Relaxed structures from a DFT study of AlCl2I adsorbed on Al/Co-terminated CoAl(110)

They can include metastable forms and reference structures, such as a clean host or a free molecule. Learned potentials proposed many of the starting structures, and made any amorphous part.

A slab (Al33Cl2Co32I), relaxed in rev-vdW-DF2 with the first 32 atoms held:
68
Lattice="9.8332 0 0 -3.2777 9.2708 0 0 0 22.5" pbc="T T F"
Al 0 0 6
Co 2.458 0 6
Al 4.917 0 6
Co 7.375 0 6
Co -0.819 2.318 6
Al 1.639 2.318 6
Co 4.097 2.318 6
Al 6.555 2.318 6
Al -1.639 4.635 6
Co 0.819 4.635 6
Al 3.278 4.635 6
Co 5.736 4.635 6
Co -2.458 6.953 6
Al 0 6.953 6
Co 2.458 6.953 6
Al 4.917 6.953 6
Co 0.819 1.159 8.007
Al 3.278 1.159 8.007
Co 5.736 1.159 8.007
Al 8.194 1.159 8.007
Al 0 3.477 8.007
Co 2.458 3.477 8.007
Al 4.917 3.477 8.007
Co 7.375 3.477 8.007
Co -0.819 5.794 8.007
Al 1.639 5.794 8.007
Co 4.097 5.794 8.007
Al 6.555 5.794 8.007
Al -1.639 8.112 8.007
Co 0.819 8.112 8.007
Al 3.278 8.112 8.007
Co 5.736 8.112 8.007
Al -0.001 0.001 10
Al 4.912 -0.001 10.048
Co 7.358 0.017 9.994
Al 1.643 2.313 9.988
Co 4.112 2.31 9.998
Al 6.558 2.328 10.025
Co 8.997 2.334 10.013
Co 0.805 4.65 10.019
Al 3.28 4.633 9.997
Co 5.755 4.628 10.012
Co -2.446 6.939 10.009
Al -0.005 6.946 10.017
Co 2.439 6.955 10.005
Al 4.908 6.961 9.983
Co -0.807 9.259 9.998
Al -1.638 4.637 10.075
Co 0.837 1.18 11.916
Co 2.449 3.441 11.908
Co 4.1 5.839 11.904
Co 5.687 8.108 11.908
Co 5.769 1.22 11.992
Co 0.705 8.088 11.983
Al 8.268 1.111 12.073
Al 3.274 1.162 12.114
Al 0.045 3.449 12.082
Al 4.83 3.544 12.073
Co 7.36 3.468 12.128
Al 1.743 5.72 12.098
Co -0.835 5.836 12.114
Al 6.495 5.845 12.077
Al 3.259 8.124 12.08
Al -1.751 8.172 12.084
Cl 0.525 6.811 13.876
Al 8.139 4.685 13.965
I 6.414 2.1 14.309
Cl -1.556 4.88 16.056

A slab (Al33Cl2Co32I), relaxed in rev-vdW-DF2 with the first 32 atoms held:
68
Lattice="9.8332 0 0 -3.2777 9.2708 0 0 0 22.5" pbc="T T F"
Al 0 0 6
Co 2.458 0 6
Al 4.917 0 6
Co 7.375 0 6
Co -0.819 2.318 6
Al 1.639 2.318 6
Co 4.097 2.318 6
Al 6.555 2.318 6
Al -1.639 4.635 6
Co 0.819 4.635 6
Al 3.278 4.635 6
Co 5.736 4.635 6
Co -2.458 6.953 6
Al 0 6.953 6
Co 2.458 6.953 6
Al 4.917 6.953 6
Co 0.819 1.159 8.007
Al 3.278 1.159 8.007
Co 5.736 1.159 8.007
Al 8.194 1.159 8.007
Al 0 3.477 8.007
Co 2.458 3.477 8.007
Al 4.917 3.477 8.007
Co 7.375 3.477 8.007
Co -0.819 5.794 8.007
Al 1.639 5.794 8.007
Co 4.097 5.794 8.007
Al 6.555 5.794 8.007
Al -1.639 8.112 8.007
Co 0.819 8.112 8.007
Al 3.278 8.112 8.007
Co 5.736 8.112 8.007
Al 4.92 0.007 9.997
Al 9.823 0.004 10.002
Co -0.819 2.328 10.007
Al 1.644 2.304 10.031
Co 4.097 2.315 9.995
Al 6.546 2.328 10.03
Al -1.631 4.646 10.035
Co 0.81 4.633 10.011
Al 3.285 4.633 9.994
Co 5.75 4.636 9.995
Co -2.457 6.949 10.015
Al 0.003 6.931 10.027
Co 2.446 6.962 9.999
Al 4.902 6.965 10.03
Co -0.818 9.262 9.997
Co 4.093 9.267 10.004
Co 5.689 1.133 11.945
Co 2.502 3.486 11.934
Co 4.082 5.757 11.924
Co 0.723 1.128 11.984
Al 8.095 1.228 12.05
Co 7.4 3.545 12.002
Al 6.468 5.856 12.049
Al -1.605 8.098 11.995
Co 0.823 8.13 11.953
Co 5.708 8.211 11.998
Al 3.244 1.157 12.115
Al 0.081 3.434 12.081
Al 4.929 3.472 12.124
Co -0.818 5.798 12.135
Al 1.683 5.77 12.068
Al 3.262 8.08 12.157
Cl -2.886 9.005 13.834
Al 0.224 7.262 13.919
I 8.061 4.566 14.273
Cl 0.269 7.252 16.027

A slab (Al33Cl2Co32I), relaxed in rev-vdW-DF2 with the first 32 atoms held:
68
Lattice="9.8332 0 0 -3.2777 9.2708 0 0 0 22.5" pbc="T T F"
Al 0 0 6
Co 2.458 0 6
Al 4.917 0 6
Co 7.375 0 6
Co -0.819 2.318 6
Al 1.639 2.318 6
Co 4.097 2.318 6
Al 6.555 2.318 6
Al -1.639 4.635 6
Co 0.819 4.635 6
Al 3.278 4.635 6
Co 5.736 4.635 6
Co -2.458 6.953 6
Al 0 6.953 6
Co 2.458 6.953 6
Al 4.917 6.953 6
Co 0.819 1.159 8.007
Al 3.278 1.159 8.007
Co 5.736 1.159 8.007
Al 8.194 1.159 8.007
Al 0 3.477 8.007
Co 2.458 3.477 8.007
Al 4.917 3.477 8.007
Co 7.375 3.477 8.007
Co -0.819 5.794 8.007
Al 1.639 5.794 8.007
Co 4.097 5.794 8.007
Al 6.555 5.794 8.007
Al -1.639 8.112 8.007
Co 0.819 8.112 8.007
Al 3.278 8.112 8.007
Co 5.736 8.112 8.007
Co 7.378 0.009 10.011
Al 1.644 2.324 10.03
Co 4.084 2.327 10.01
Al 6.555 2.321 10.015
Co 9.011 2.307 9.999
Co 0.832 4.627 10.01
Al 3.277 4.635 10.045
Co 5.73 4.643 9.997
Al 8.192 4.637 10.005
Co 2.468 6.949 9.997
Co -2.453 6.955 10.002
Al 0.005 6.954 10.012
Al 4.921 6.96 10.024
Al 6.541 9.25 9.988
Co -0.824 9.267 9.989
Al 1.642 9.268 10.006
Co 0.779 1.095 11.9
Co 5.728 1.155 11.923
Co 7.371 3.497 11.927
Co -0.816 5.788 11.924
Co 0.839 8.11 11.929
Co 5.751 8.137 11.948
Co 4.114 5.815 11.95
Al 3.269 1.121 12.101
Al -0.026 3.46 12.094
Co 2.449 3.454 12.053
Al 4.93 3.473 12.11
Al 1.634 5.805 12.11
Al 6.567 5.815 12.149
Al 3.292 8.126 12.149
Al -1.606 8.108 12.181
Al 8.178 1.194 12.265
Al 0.607 0.868 14.194
I 2.16 3.197 14.647
Cl 8.458 1.33 15.036
Cl -1.689 8.625 15.368

A slab (Al33Cl2Co32I), relaxed in rev-vdW-DF2 with the first 32 atoms held:
68
Lattice="9.8332 0 0 -3.2777 9.2708 0 0 0 22.5" pbc="T T F"
Al 0 0 6
Co 2.458 0 6
Al 4.917 0 6
Co 7.375 0 6
Co -0.819 2.318 6
Al 1.639 2.318 6
Co 4.097 2.318 6
Al 6.555 2.318 6
Al -1.639 4.635 6
Co 0.819 4.635 6
Al 3.278 4.635 6
Co 5.736 4.635 6
Co -2.458 6.953 6
Al 0 6.953 6
Co 2.458 6.953 6
Al 4.917 6.953 6
Co 0.819 1.159 8.007
Al 3.278 1.159 8.007
Co 5.736 1.159 8.007
Al 8.194 1.159 8.007
Al 0 3.477 8.007
Co 2.458 3.477 8.007
Al 4.917 3.477 8.007
Co 7.375 3.477 8.007
Co -0.819 5.794 8.007
Al 1.639 5.794 8.007
Co 4.097 5.794 8.007
Al 6.555 5.794 8.007
Al -1.639 8.112 8.007
Co 0.819 8.112 8.007
Al 3.278 8.112 8.007
Co 5.736 8.112 8.007
Co 7.378 0.01 10.013
Al 1.643 2.324 10.031
Co 4.083 2.327 10.01
Al 6.555 2.322 10.015
Co 9.011 2.307 10.001
Co 0.831 4.627 10.01
Al 3.277 4.635 10.044
Co 5.729 4.644 9.997
Al 8.192 4.637 10.004
Co 2.468 6.95 9.997
Co -2.454 6.955 10.001
Al 0.004 6.954 10.012
Al 4.92 6.96 10.024
Co -0.824 9.268 9.989
Al 1.641 9.268 10.006
Al 6.541 9.25 9.988
Co 0.778 1.095 11.901
Co 5.727 1.155 11.922
Co 7.37 3.498 11.925
Co -0.816 5.788 11.924
Co 4.113 5.815 11.95
Co 0.838 8.109 11.929
Co 5.75 8.137 11.948
Al 3.269 1.121 12.101
Al -0.026 3.461 12.093
Co 2.449 3.454 12.052
Al 4.93 3.473 12.11
Al 1.633 5.805 12.11
Al 6.566 5.816 12.149
Al 3.291 8.125 12.148
Al -1.607 8.108 12.174
Al 8.177 1.195 12.272
Al 0.6 0.873 14.195
I 2.143 3.211 14.645
Cl 8.432 1.34 15.007
Cl -1.716 8.655 15.411

A slab (Al33Cl2Co32I), relaxed in rev-vdW-DF2 with the first 32 atoms held:
68
Lattice="9.8332 0 0 -3.2777 9.2708 0 0 0 22.5" pbc="T T F"
Al 0 0 6
Co 2.458 0 6
Al 4.917 0 6
Co 7.375 0 6
Co -0.819 2.318 6
Al 1.639 2.318 6
Co 4.097 2.318 6
Al 6.555 2.318 6
Al -1.639 4.635 6
Co 0.819 4.635 6
Al 3.278 4.635 6
Co 5.736 4.635 6
Co -2.458 6.953 6
Al 0 6.953 6
Co 2.458 6.953 6
Al 4.917 6.953 6
Co 0.819 1.159 8.007
Al 3.278 1.159 8.007
Co 5.736 1.159 8.007
Al 8.194 1.159 8.007
Al 0 3.477 8.007
Co 2.458 3.477 8.007
Al 4.917 3.477 8.007
Co 7.375 3.477 8.007
Co -0.819 5.794 8.007
Al 1.639 5.794 8.007
Co 4.097 5.794 8.007
Al 6.555 5.794 8.007
Al -1.639 8.112 8.007
Co 0.819 8.112 8.007
Al 3.278 8.112 8.007
Co 5.736 8.112 8.007
Al 0.003 0.004 10.009
Co 2.45 0.005 9.999
Al 4.911 0.005 10.003
Co -0.812 2.312 9.999
Al 1.64 2.32 10.04
Co 4.086 2.331 9.999
Al 6.564 2.309 10.002
Al -1.632 4.632 10.002
Co 0.836 4.63 9.999
Al 3.285 4.646 10.044
Co 5.732 4.639 10.009
Al 4.907 6.94 10.044
Al -0.012 6.958 10.002
Co 2.463 6.951 10.009
Co 7.364 6.954 9.993
Co 4.101 9.261 9.994
Co 5.729 1.158 11.911
Co 7.397 3.461 11.922
Co -0.819 5.787 11.912
Co 0.796 8.128 11.921
Co 0.803 1.136 11.952
Co 2.485 3.517 12.006
Co 5.735 8.111 11.957
Al 3.276 1.163 12.119
Al 4.988 3.437 12.089
Al 0.003 3.476 12.12
Al 1.577 5.849 12.089
Co 4.093 5.792 12.089
Al 6.592 5.778 12.121
Al 3.249 8.142 12.124
Al 8.179 1.133 12.16
Al -1.659 8.088 12.161
Al 5.255 7.441 14.098
I 3.227 4.548 14.25
Cl 6.595 6.288 15.329
Cl 3.693 8.334 15.29
